Relaxed structures from a DFT study of interstitial H in amorphous In-Ga-Zn oxide (In:Ga:Zn = 2:2:1)

They can include metastable forms and reference structures, such as a clean host or a free molecule. Learned potentials proposed many of the starting structures, and made any amorphous part.

A periodic cell (Ga28HIn28O98Zn14, charge +1), relaxed in r2SCAN:
169
Lattice="13.0333 0 0 0 13.0333 0 0 0 13.0333" pbc="T T T"
O 0.56 0.336 0.107
Zn 0.563 2.314 0.247
O 11.218 2.528 0.181
In 7.094 2.654 0.347
O 1.772 6.34 0.283
O 8.133 11.341 0.297
Ga 4.541 0.109 0.449
O 10.454 5.586 0.462
In 11.733 12.312 0.466
O 2.273 3.346 0.615
O 5.445 9.758 0.559
O 6.404 0.771 0.827
Zn 3.447 10.321 0.779
Zn 12.829 9.386 1.181
In 8.526 5.873 1.417
Ga 6.817 10.8 1.466
O 3.336 1.068 1.601
Ga 3.077 6.288 1.614
O 11.915 7.691 1.655
O 4.169 4.816 1.829
O 12.928 11.167 1.832
O 7.505 3.958 1.918
O 3.637 7.968 1.933
In 5.681 8.066 1.866
O 10.623 0.341 1.973
Ga 11.313 2.09 2.005
Ga 3.421 2.971 2.023
O 5.336 11.887 1.986
In 1.45 0.139 2.058
O 0.132 2.029 2.226
O 7.465 9.189 2.247
O 2.643 11.246 2.317
O 6.616 6.339 2.498
O 5.266 2.599 2.749
Ga 5.815 4.646 2.714
O 12.661 5.048 2.809
In 6.272 0.562 2.949
O 10.289 3.299 2.895
Ga 0.208 6.909 2.94
O 1.034 8.832 2.863
O 1.978 6.264 3.135
O 9.644 6.283 3.08
O 7.989 11.618 3.137
Ga 10.931 4.98 3.346
Zn 10.653 7.911 3.33
Ga 1.093 10.662 3.324
Ga 9.377 12.851 3.278
O 8.169 1.208 3.402
Zn 8.455 3.063 3.447
Zn 2.815 8.347 3.732
O 2.654 3.247 3.757
Zn 0.475 3.466 3.844
O 4.909 9.282 3.769
O 10.057 9.621 3.847
Ga 8.244 9.877 3.795
In 4.141 11.219 3.825
O 0.808 12.458 3.953
O 12.229 7.428 4.426
Zn 4.416 2.66 4.545
O 5.198 4.647 4.536
O 5.235 12.799 4.568
O 10.484 12.535 4.748
Zn 12.4 0.277 4.828
In 2.849 5.208 4.759
O 2.338 10.304 4.824
O 12.443 2.21 4.914
O 8.01 3.896 5.127
O 10.893 4.958 5.215
In 5.665 8.107 5.25
Zn 11.029 10.584 5.17
O 3.504 7.202 5.263
O 7.416 9.394 5.36
O 0.777 4.845 5.491
Ga 6.57 4.821 5.801
Ga 9.527 4.217 6.111
In 12.304 6.293 6.107
O 6.76 6.609 6.095
O 5.139 2.103 6.15
O 12.671 10.167 6.23
In 5.865 0.198 6.522
Ga 1.473 10.527 6.476
Ga 12.027 2.326 6.678
O 7.865 0.667 6.769
O 3.051 4.473 6.756
O 11.845 0.455 6.933
O 9.868 10.798 6.9
In 9.811 12.911 6.864
O 4.311 11.956 7.101
O 10.32 2.881 7.177
O 10.168 8.143 7.216
In 8.328 9.309 7.238
Ga 1.286 4.615 7.325
In 2.944 7.565 7.281
O 5.11 8.379 7.254
O 1.39 12.142 7.39
H 1.897 1.863 7.499
O 8.86 5.161 7.528
O 1.037 6.619 7.495
O 6.027 4.534 7.586
O 2.576 9.569 7.634
O 0.329 3 7.741
In 4.272 3.133 7.67
O 2.742 1.611 7.921
In 11.464 9.692 7.912
O 11.549 5.829 8.05
In 4.708 10.187 8.117
Ga 2.941 12.788 8.05
In 6.131 6.725 8.199
Ga 9.733 6.658 8.236
O 6.883 10.463 8.308
Zn 12.842 12.694 8.461
Ga 7.784 1.153 8.617
O 5.988 0.725 8.745
O 7.996 7.657 8.702
O 4.033 6.491 8.751
O 9.405 0.4 8.932
In 9.791 3.887 9.026
O 7.926 2.894 9.286
O 1.489 4.665 9.262
O 11.766 11.276 9.284
Ga 6.504 4.014 9.353
In 12.898 6.637 9.51
O 12.184 8.574 9.486
O 4.863 3.254 9.618
O 3.503 12.472 9.782
O 0.26 0.759 9.938
In 0.761 2.733 9.886
Ga 2.87 5.764 9.911
O 9.722 5.836 9.978
O 4.648 9.844 10.139
Ga 7.295 10.473 10.102
Zn 10.223 12.164 10.105
O 6.497 5.679 10.196
Ga 5.213 0.01 10.284
O 9.126 10.579 10.339
O 1.76 7.161 10.427
O 10.788 3.022 10.609
In 8.399 7.116 10.931
In 12.527 10.027 10.933
Zn 3.035 10.552 10.892
O 1.236 11.076 10.874
O 6.599 11.996 10.925
O 2.295 1.981 11.118
O 7.218 8.917 11.232
In 1.74 13.026 11.342
O 3.283 4.877 11.448
In 4.058 2.884 11.501
O 12.242 6.215 11.512
O 4.968 1.036 11.802
Ga 10.22 1.715 11.836
O 0.334 3.721 11.849
In 5.167 8.722 11.786
O 10.662 13.013 11.803
In 11.355 4.421 12.083
Ga 5.991 5.573 12.07
Ga 1.709 7.82 12.141
O 8.407 1.67 12.15
O 9.841 8.014 12.276
O 3.036 9.068 12.318
In 9.287 9.972 12.333
O 5.725 3.802 12.405
O 0.077 8.58 12.45
Zn 7.604 12.922 12.357
Ga 1.771 4.689 12.504
O 7.724 5.954 12.566
O 11.299 10.484 12.621
O 3.399 11.959 12.604
O 5.056 6.932 12.784
Ga 11.402 7.183 12.909

A periodic cell (Ga28HIn28O98Zn14, charge +1), relaxed in HSE06:
169
Lattice="13.0333 0 0 0 13.0333 0 0 0 13.0333" pbc="T T T"
O 0.557 0.342 0.117
O 11.239 2.543 0.196
Zn 0.524 2.328 0.265
In 7.067 2.632 0.339
O 1.79 6.328 0.257
O 8.117 11.305 0.303
Ga 4.532 0.14 0.44
O 10.455 5.585 0.437
In 11.744 12.309 0.47
O 5.444 9.739 0.56
O 2.152 3.405 0.718
O 6.372 0.764 0.832
Zn 3.469 10.351 0.77
Zn 12.87 9.364 1.193
In 8.534 5.825 1.394
Ga 6.807 10.778 1.484
O 3.308 1.088 1.573
Ga 3.055 6.242 1.614
O 11.929 7.677 1.652
O 4.168 4.783 1.802
In 5.689 8.02 1.817
O 12.932 11.157 1.82
O 7.502 3.919 1.904
O 3.671 7.892 1.945
O 10.613 0.329 1.967
Ga 11.299 2.077 2.014
Ga 3.389 2.974 2.028
O 5.339 11.874 1.998
In 1.439 0.146 2.058
O 0.105 1.997 2.256
O 7.418 9.173 2.284
O 2.649 11.264 2.317
O 6.627 6.3 2.423
O 5.25 2.572 2.746
Ga 5.813 4.624 2.685
O 12.643 5.036 2.831
O 10.281 3.281 2.913
Ga 0.196 6.888 2.945
O 1.049 8.839 2.873
In 6.254 0.55 2.952
O 9.644 6.261 3.049
O 1.96 6.247 3.128
O 8.008 11.591 3.132
Zn 10.653 7.886 3.336
Ga 1.105 10.674 3.319
Ga 9.372 12.837 3.276
O 8.149 1.181 3.392
Ga 10.918 4.962 3.363
Zn 8.443 3.036 3.457
Zn 2.831 8.34 3.717
O 2.654 3.262 3.769
Zn 0.47 3.45 3.849
O 4.854 9.274 3.788
Ga 8.235 9.862 3.807
In 4.135 11.215 3.829
O 10.039 9.583 3.874
O 0.788 12.467 3.93
O 12.236 7.413 4.434
Zn 4.425 2.678 4.54
O 5.222 4.643 4.505
O 5.25 12.767 4.576
O 10.481 12.534 4.748
Zn 12.393 0.296 4.827
In 2.826 5.216 4.758
O 2.327 10.345 4.828
O 12.439 2.221 4.949
O 8.025 3.903 5.132
O 10.881 4.978 5.225
Zn 11.01 10.577 5.178
O 3.479 7.19 5.273
In 5.648 8.135 5.256
O 7.401 9.402 5.374
O 0.78 4.847 5.509
Ga 6.58 4.842 5.771
O 5.123 2.079 6.145
Ga 9.531 4.225 6.127
In 12.324 6.275 6.106
O 6.735 6.626 6.069
O 12.663 10.177 6.249
In 5.864 0.192 6.522
Ga 1.468 10.532 6.48
Ga 12.029 2.33 6.71
O 3.062 4.462 6.724
O 7.863 0.653 6.76
O 11.827 0.467 6.95
O 9.857 10.81 6.906
In 9.808 12.903 6.864
O 4.327 11.958 7.136
O 10.338 2.924 7.212
O 5.101 8.384 7.25
In 8.315 9.325 7.243
Ga 1.311 4.608 7.333
In 2.94 7.563 7.284
O 10.144 8.194 7.262
O 1.402 12.139 7.403
H 1.904 1.864 7.515
O 8.861 5.177 7.53
O 1.054 6.596 7.522
In 4.273 3.137 7.638
O 6.026 4.548 7.551
O 2.578 9.56 7.618
O 0.333 3.011 7.759
O 2.75 1.614 7.924
In 11.458 9.723 7.925
O 11.555 5.899 8.042
In 4.706 10.179 8.121
Ga 2.946 12.79 8.063
In 6.126 6.732 8.178
Ga 9.72 6.68 8.227
O 6.878 10.453 8.32
Zn 12.851 12.704 8.467
Ga 7.789 1.153 8.6
O 6.008 0.705 8.746
O 7.969 7.66 8.688
O 4.039 6.507 8.752
O 9.397 0.389 8.917
In 9.768 3.911 9.044
O 1.598 4.605 9.24
O 7.922 2.897 9.256
Ga 6.513 4.026 9.303
O 11.768 11.294 9.295
In 12.89 6.688 9.505
O 12.227 8.623 9.479
O 4.883 3.251 9.566
O 3.504 12.492 9.794
O 0.331 0.778 9.924
In 0.834 2.736 9.889
Ga 2.892 5.76 9.915
O 9.71 5.865 9.959
O 4.627 9.84 10.132
Ga 7.302 10.473 10.106
Zn 10.229 12.188 10.121
O 6.5 5.668 10.168
Ga 5.224 13.032 10.279
O 1.752 7.124 10.437
O 9.122 10.604 10.361
O 10.71 3.057 10.651
In 8.403 7.132 10.928
In 12.545 10.05 10.94
Zn 3.031 10.566 10.903
O 1.237 11.104 10.904
O 6.589 11.979 10.935
O 2.314 2 11.2
O 7.212 8.911 11.212
In 1.748 0.01 11.363
In 4.107 2.883 11.431
O 3.297 4.851 11.448
O 12.215 6.235 11.487
O 10.692 0.011 11.812
O 4.99 1.045 11.784
O 0.334 3.732 11.809
In 5.169 8.737 11.774
Ga 10.21 1.731 11.875
Ga 6.021 5.568 12.039
In 11.373 4.432 12.074
Ga 1.717 7.817 12.139
O 8.406 1.644 12.199
O 9.837 8.032 12.278
O 3.04 9.069 12.321
In 9.304 9.985 12.332
O 5.743 3.799 12.378
O 0.092 8.591 12.445
Zn 7.585 12.896 12.377
Ga 1.781 4.667 12.492
O 7.749 5.944 12.541
O 11.301 10.508 12.595
O 3.412 11.979 12.603
O 5.101 6.941 12.735
Ga 11.393 7.186 12.904

A periodic cell (Ga28HIn28O98Zn14, charge +1), relaxed in r2SCAN:
169
Lattice="13.0333 0 0 0 13.0333 0 0 0 13.0333" pbc="T T T"
O 0.538 0.261 0.045
Zn 0.621 2.29 0.05
O 11.363 2.495 0.104
O 1.794 6.386 0.212
O 8.145 11.337 0.302
In 7.129 2.65 0.396
In 11.671 12.284 0.443
Ga 4.52 0.058 0.459
O 10.409 5.436 0.47
O 5.455 9.756 0.528
O 2.191 3.42 0.647
O 6.404 0.769 0.83
Zn 3.425 10.143 0.825
Zn 12.86 9.372 1.155
In 8.481 5.866 1.425
O 3.292 1.066 1.527
Ga 3.099 6.364 1.526
Ga 6.809 10.817 1.455
O 11.922 7.689 1.615
O 4.139 4.868 1.845
O 3.585 8.096 1.839
O 12.871 11.166 1.822
O 10.595 0.369 1.919
Ga 11.354 2.098 1.939
In 5.668 8.093 1.882
In 1.407 0.146 2.019
Ga 3.387 2.981 1.99
O 7.482 3.968 1.966
O 5.303 11.894 1.959
O 0.158 1.999 2.179
O 7.45 9.211 2.25
O 2.614 11.221 2.294
O 6.589 6.363 2.511
Ga 5.789 4.653 2.708
O 5.203 2.598 2.751
O 10.298 3.284 2.841
O 12.666 5.054 2.783
In 6.238 0.589 2.946
Ga 0.203 6.905 2.924
O 0.993 8.858 2.876
O 9.668 6.297 3.037
O 1.995 6.332 3.058
O 7.986 11.642 3.122
Ga 9.364 12.889 3.24
Ga 10.932 4.965 3.309
Ga 1.056 10.687 3.325
O 8.146 1.232 3.374
Zn 10.653 7.92 3.377
Zn 8.473 3.075 3.468
O 2.622 3.25 3.712
Zn 2.784 8.376 3.709
O 4.88 9.291 3.743
Zn 0.513 3.458 3.787
O 10.064 9.644 3.844
Ga 8.248 9.906 3.783
In 4.106 11.237 3.815
O 0.786 12.481 3.933
O 12.236 7.405 4.428
O 5.178 4.65 4.506
Zn 4.359 2.681 4.58
In 2.874 5.242 4.643
O 5.226 12.798 4.563
O 10.491 12.607 4.711
Zn 12.407 0.357 4.8
O 2.317 10.349 4.836
O 12.468 2.274 4.92
O 7.962 3.905 5.128
Zn 11.024 10.657 5.143
O 10.865 4.948 5.184
O 3.479 7.242 5.223
In 5.667 8.121 5.221
O 7.41 9.411 5.335
O 0.809 4.865 5.435
Ga 6.498 4.805 5.816
Ga 9.48 4.246 6.093
In 12.327 6.223 6.09
O 6.727 6.6 6.065
O 5.019 2.124 6.215
O 12.666 10.219 6.216
In 5.819 0.246 6.531
Ga 1.477 10.528 6.504
O 3.15 4.534 6.585
O 7.842 0.718 6.728
Ga 12.028 2.43 6.676
In 9.807 13.005 6.809
O 11.863 0.541 6.921
O 9.866 10.887 6.864
O 10.27 2.892 7.136
O 4.245 12.009 7.109
Ga 1.399 4.591 7.249
O 10.096 8.237 7.231
O 5.106 8.415 7.207
In 8.298 9.399 7.229
In 2.953 7.518 7.262
O 8.833 5.198 7.512
O 5.954 4.567 7.602
O 1.066 6.499 7.59
O 2.56 9.514 7.644
O 1.395 12.003 7.633
In 4.078 3.128 7.77
O 0.108 3.307 7.837
In 11.429 9.758 7.878
O 11.486 5.939 8.014
In 4.674 10.214 8.072
Ga 2.921 12.914 8.085
O 2.643 1.655 8.162
In 6.123 6.747 8.171
Ga 9.659 6.724 8.209
O 6.861 10.532 8.257
Zn 12.77 12.762 8.437
Ga 7.797 1.181 8.579
O 6.027 0.688 8.738
O 7.944 7.684 8.703
O 4.079 6.65 8.835
O 9.42 0.424 8.891
In 9.797 3.923 8.995
O 2.186 4.284 9.018
O 7.94 2.916 9.243
Ga 6.501 4.013 9.316
O 11.751 11.303 9.31
O 12.215 8.635 9.426
In 12.78 6.68 9.515
In 1.138 2.53 9.592
H 1.34 11.104 9.567
O 4.938 3.161 9.656
O 3.548 12.417 9.817
Ga 2.981 5.686 9.886
O 9.724 5.886 9.946
O 0.372 0.661 9.96
O 4.916 9.886 10.117
Ga 7.183 10.446 10.08
Zn 10.127 12.144 10.082
O 6.473 5.655 10.228
Ga 5.264 0.016 10.275
O 9.056 10.545 10.286
O 1.667 6.898 10.419
O 1.357 10.946 10.532
O 10.702 3.067 10.616
In 8.338 7.035 10.946
In 12.452 10.025 10.925
O 6.634 12.011 10.949
Zn 3.326 10.649 10.963
O 2.267 1.965 11.322
O 7.256 8.885 11.262
In 1.813 12.984 11.377
In 4.085 2.848 11.511
O 3.403 4.889 11.484
O 0.416 3.817 11.649
O 12.152 6.346 11.566
O 4.92 0.961 11.82
Ga 10.24 1.726 11.812
In 5.225 8.643 11.778
O 10.637 13.006 11.763
In 11.458 4.412 12.031
Ga 1.745 7.815 12.022
Ga 5.926 5.503 12.094
O 3.123 9.034 12.147
O 8.44 1.678 12.203
In 9.198 9.925 12.284
Ga 1.807 4.72 12.444
O 9.696 7.949 12.41
O 0.304 8.828 12.394
Zn 7.633 12.931 12.377
O 5.686 3.748 12.516
O 7.677 5.864 12.579
O 11.226 10.45 12.58
O 3.327 11.872 12.616
O 5.05 6.897 12.843
Ga 11.212 7.074 13.018

A periodic cell (Ga28HIn28O98Zn14, charge +1), relaxed in HSE06:
169
Lattice="13.0333 0 0 0 13.0333 0 0 0 13.0333" pbc="T T T"
O 0.547 0.282 0.05
Zn 0.58 2.31 0.1
O 11.329 2.513 0.13
O 1.81 6.362 0.199
O 8.127 11.307 0.307
In 7.095 2.632 0.378
O 10.412 5.453 0.444
In 11.69 12.295 0.443
Ga 4.513 0.08 0.46
O 5.454 9.74 0.538
O 2.163 3.419 0.68
O 6.374 0.768 0.84
Zn 3.447 10.176 0.822
Zn 12.895 9.36 1.162
In 8.49 5.819 1.405
O 3.279 1.062 1.537
Ga 3.076 6.321 1.542
Ga 6.803 10.799 1.476
O 11.933 7.679 1.605
O 4.14 4.84 1.823
In 5.675 8.054 1.849
O 12.901 11.169 1.793
O 10.594 0.352 1.927
O 7.475 3.933 1.944
O 3.618 8.024 1.855
In 1.401 0.142 2.017
Ga 11.33 2.088 1.952
Ga 3.374 2.973 2.001
O 5.309 11.887 1.967
O 0.13 1.98 2.194
O 7.412 9.197 2.284
O 2.63 11.227 2.301
O 6.601 6.328 2.444
Ga 5.786 4.639 2.687
O 5.192 2.579 2.757
O 12.648 5.043 2.798
O 10.287 3.272 2.865
Ga 0.189 6.886 2.925
O 1.006 8.865 2.883
In 6.22 0.583 2.953
O 9.665 6.277 3.01
O 1.976 6.316 3.064
O 8.002 11.616 3.117
Ga 9.359 12.874 3.246
Ga 10.92 4.953 3.326
Ga 1.075 10.694 3.322
O 8.127 1.205 3.375
Zn 10.648 7.899 3.371
Zn 8.454 3.051 3.47
O 2.619 3.267 3.718
Zn 2.798 8.364 3.699
Zn 0.505 3.45 3.799
O 4.842 9.282 3.759
Ga 8.24 9.892 3.796
In 4.108 11.23 3.822
O 10.046 9.61 3.868
O 0.768 12.482 3.91
O 12.235 7.395 4.426
O 5.191 4.655 4.486
Zn 4.358 2.707 4.585
O 5.242 12.767 4.571
In 2.85 5.248 4.659
O 10.483 12.596 4.718
Zn 12.399 0.362 4.802
O 2.312 10.383 4.843
O 12.464 2.274 4.944
O 7.975 3.918 5.127
O 10.858 4.967 5.193
O 3.457 7.229 5.242
In 5.651 8.152 5.235
Zn 11.006 10.641 5.156
O 0.803 4.874 5.449
O 7.398 9.424 5.353
Ga 6.51 4.831 5.789
O 6.708 6.624 6.042
Ga 9.485 4.253 6.104
In 12.333 6.221 6.087
O 5.023 2.104 6.206
O 12.66 10.22 6.235
In 5.821 0.239 6.531
Ga 1.473 10.533 6.508
O 3.135 4.475 6.561
O 7.841 0.695 6.729
Ga 12.025 2.426 6.697
In 9.802 12.984 6.818
O 11.842 0.545 6.936
O 9.86 10.884 6.877
O 4.269 12.005 7.142
O 10.285 2.929 7.164
O 5.097 8.422 7.211
In 8.292 9.401 7.234
Ga 1.401 4.588 7.255
In 2.945 7.532 7.269
O 10.088 8.268 7.264
O 8.841 5.211 7.512
O 5.964 4.587 7.569
O 1.084 6.496 7.592
O 2.563 9.517 7.634
O 1.405 12.008 7.632
In 4.089 3.112 7.743
O 0.123 3.296 7.839
In 11.432 9.77 7.89
O 11.504 5.992 8.003
O 2.666 1.649 8.149
In 4.678 10.208 8.088
Ga 2.93 12.906 8.094
Ga 9.662 6.735 8.201
In 6.119 6.753 8.152
O 6.863 10.509 8.281
Zn 12.781 12.763 8.439
Ga 7.798 1.179 8.57
O 6.039 0.674 8.746
O 7.931 7.684 8.684
O 4.076 6.63 8.807
O 9.411 0.413 8.883
In 9.776 3.938 9.01
O 2.181 4.29 9.015
O 7.935 2.919 9.214
Ga 6.51 4.03 9.273
O 11.76 11.304 9.317
O 12.243 8.658 9.423
In 12.793 6.707 9.508
In 1.178 2.52 9.567
O 4.952 3.175 9.609
H 1.325 11.141 9.603
O 3.54 12.435 9.831
Ga 2.977 5.69 9.878
O 9.716 5.905 9.927
O 0.406 0.673 9.952
O 4.856 9.876 10.118
Ga 7.217 10.457 10.089
Zn 10.157 12.171 10.097
O 6.49 5.655 10.197
Ga 5.261 0.009 10.277
O 9.07 10.579 10.316
O 1.676 6.909 10.418
O 10.645 3.095 10.649
O 1.34 10.983 10.563
In 8.354 7.063 10.932
In 12.465 10.024 10.932
Zn 3.294 10.653 10.976
O 6.614 11.993 10.957
O 7.254 8.893 11.239
O 2.304 1.993 11.294
In 1.825 13.027 11.388
In 4.121 2.86 11.456
O 3.392 4.872 11.465
O 12.144 6.339 11.537
O 0.402 3.801 11.687
O 10.658 0.004 11.778
O 4.934 0.977 11.814
Ga 10.217 1.742 11.841
In 5.226 8.67 11.77
In 11.463 4.417 12.032
Ga 1.756 7.806 12.032
Ga 5.972 5.516 12.059
O 8.422 1.655 12.226
O 3.118 9.04 12.177
In 9.225 9.945 12.289
Ga 1.818 4.687 12.441
O 9.727 7.98 12.37
O 0.302 8.809 12.389
Zn 7.607 12.908 12.394
O 5.713 3.762 12.467
O 7.712 5.884 12.554
O 11.241 10.481 12.561
O 3.33 11.902 12.616
O 5.093 6.911 12.784
Ga 11.223 7.082 12.996

A periodic cell (Ga28HIn28O98Zn14, charge +1), relaxed in r2SCAN:
169
Lattice="13.0333 0 0 0 13.0333 0 0 0 13.0333" pbc="T T T"
O 0.571 0.275 0.1
O 11.463 2.468 0.098
O 1.756 6.327 0.235
In 7.171 2.676 0.33
O 8.119 11.349 0.293
Ga 4.577 0.134 0.434
O 10.457 5.444 0.466
O 5.418 9.774 0.509
In 11.719 12.28 0.458
Zn 3.414 10.297 0.675
O 6.421 0.815 0.826
O 1.949 3.428 0.775
Zn 12.825 9.343 1.169
In 8.506 5.856 1.395
Ga 6.781 10.812 1.435
O 3.337 1.139 1.513
Ga 3.05 6.293 1.558
O 11.902 7.651 1.65
O 4.121 4.796 1.76
In 5.665 8.065 1.797
O 12.853 11.121 1.845
O 10.577 0.362 1.903
Ga 11.355 2.097 1.921
O 7.507 3.947 1.935
O 3.61 7.978 1.857
In 1.506 0.147 2.002
Ga 3.319 3.009 1.992
O 5.344 11.928 1.968
O 7.444 9.215 2.216
O 2.641 11.217 2.252
O 6.577 6.324 2.425
O 0.022 1.786 2.559
Ga 5.78 4.615 2.663
O 5.221 2.617 2.772
O 10.292 3.274 2.829
O 12.654 5.02 2.841
In 6.256 0.627 2.945
Ga 0.192 6.884 2.944
O 1.011 8.827 2.857
O 9.645 6.287 3.043
O 1.967 6.278 3.083
O 8.033 11.644 3.143
Ga 10.91 4.958 3.315
Ga 1.093 10.663 3.283
Ga 9.384 12.898 3.257
O 8.162 1.23 3.441
Zn 10.65 7.909 3.37
Zn 8.465 3.082 3.464
O 2.61 3.258 3.739
Zn 2.812 8.378 3.679
O 4.885 9.294 3.695
O 10.083 9.648 3.834
Ga 8.263 9.9 3.751
In 4.136 11.242 3.781
Zn 0.484 3.462 3.907
O 0.878 12.452 3.899
Zn 12.457 0.553 4.29
O 12.229 7.405 4.444
O 5.159 4.696 4.471
O 5.223 12.83 4.547
Zn 4.358 2.695 4.569
In 2.87 5.257 4.674
O 10.595 12.687 4.724
O 2.353 10.325 4.798
O 12.522 2.233 5.14
O 7.951 3.92 5.123
Zn 11.093 10.665 5.1
O 10.848 4.932 5.191
O 3.461 7.263 5.234
In 5.645 8.125 5.18
O 7.401 9.416 5.296
O 0.795 4.858 5.488
Ga 6.484 4.841 5.778
O 6.734 6.632 6.034
Ga 9.453 4.266 6.113
In 12.304 6.218 6.1
O 5.025 2.165 6.211
O 12.683 10.225 6.207
Ga 1.497 10.57 6.449
In 5.821 0.288 6.508
O 3.152 4.579 6.602
O 7.847 0.754 6.719
Ga 12.032 2.489 6.825
O 9.869 10.863 6.801
In 9.746 12.937 6.753
O 4.27 12.029 7.064
O 10.261 2.952 7.192
O 10.118 8.228 7.183
O 5.104 8.436 7.171
In 8.3 9.366 7.167
Ga 1.413 4.63 7.3
In 2.952 7.568 7.279
O 1.413 12.162 7.397
O 11.688 0.702 7.546
O 8.802 5.231 7.522
O 5.956 4.606 7.568
O 1.069 6.525 7.617
O 2.549 9.574 7.64
In 4.081 3.167 7.763
O 0.114 3.385 7.949
In 11.448 9.733 7.857
O 11.473 5.933 8.018
In 4.718 10.251 8.018
Ga 2.944 12.934 8.044
O 2.679 1.679 8.2
Ga 9.66 6.749 8.202
In 6.12 6.779 8.15
O 6.895 10.508 8.269
H 11.183 0.923 8.358
Ga 7.79 1.19 8.585
O 6.04 0.641 8.733
O 7.953 7.723 8.665
Zn 0.041 12.484 8.702
O 4.083 6.669 8.84
O 9.395 0.376 8.883
In 9.789 3.988 9.029
O 2.26 4.29 9.036
O 7.953 2.925 9.234
Ga 6.537 4.055 9.265
O 11.709 11.266 9.288
O 12.191 8.617 9.431
In 12.797 6.676 9.509
In 1.198 2.54 9.633
O 4.989 3.19 9.613
O 3.524 12.379 9.76
Ga 3.007 5.708 9.925
O 9.715 5.937 9.944
O 4.635 9.763 10.014
O 0.395 0.712 10.061
Ga 7.314 10.431 10.059
Zn 10.152 12.136 10.106
O 6.501 5.688 10.186
Ga 5.236 12.95 10.247
O 9.138 10.514 10.336
O 1.683 6.911 10.442
Zn 2.897 10.305 10.519
O 10.686 3.067 10.629
O 1.203 11.035 10.676
In 8.331 7.079 10.944
In 12.47 10.013 10.939
O 6.615 11.92 10.927
O 7.206 8.9 11.218
O 2.329 1.929 11.411
In 4.16 2.829 11.442
In 1.895 12.886 11.387
O 0.445 3.803 11.535
O 3.399 4.851 11.515
O 12.15 6.29 11.522
In 5.145 8.736 11.726
O 5.046 0.97 11.753
Ga 10.278 1.708 11.819
O 10.717 13.007 11.752
In 11.488 4.392 12.037
Ga 5.957 5.535 12.055
Ga 1.686 7.773 12.085
O 8.479 1.637 12.193
O 3.013 9.046 12.164
Zn 7.579 12.924 12.343
O 9.706 7.949 12.425
O 0.131 8.641 12.421
In 9.228 9.931 12.354
O 5.725 3.773 12.464
Ga 1.801 4.667 12.459
O 7.719 5.834 12.543
O 11.241 10.455 12.609
O 3.409 11.981 12.645
Zn 0.698 2.208 12.833
O 5.102 6.957 12.755
Ga 11.275 7.095 12.98
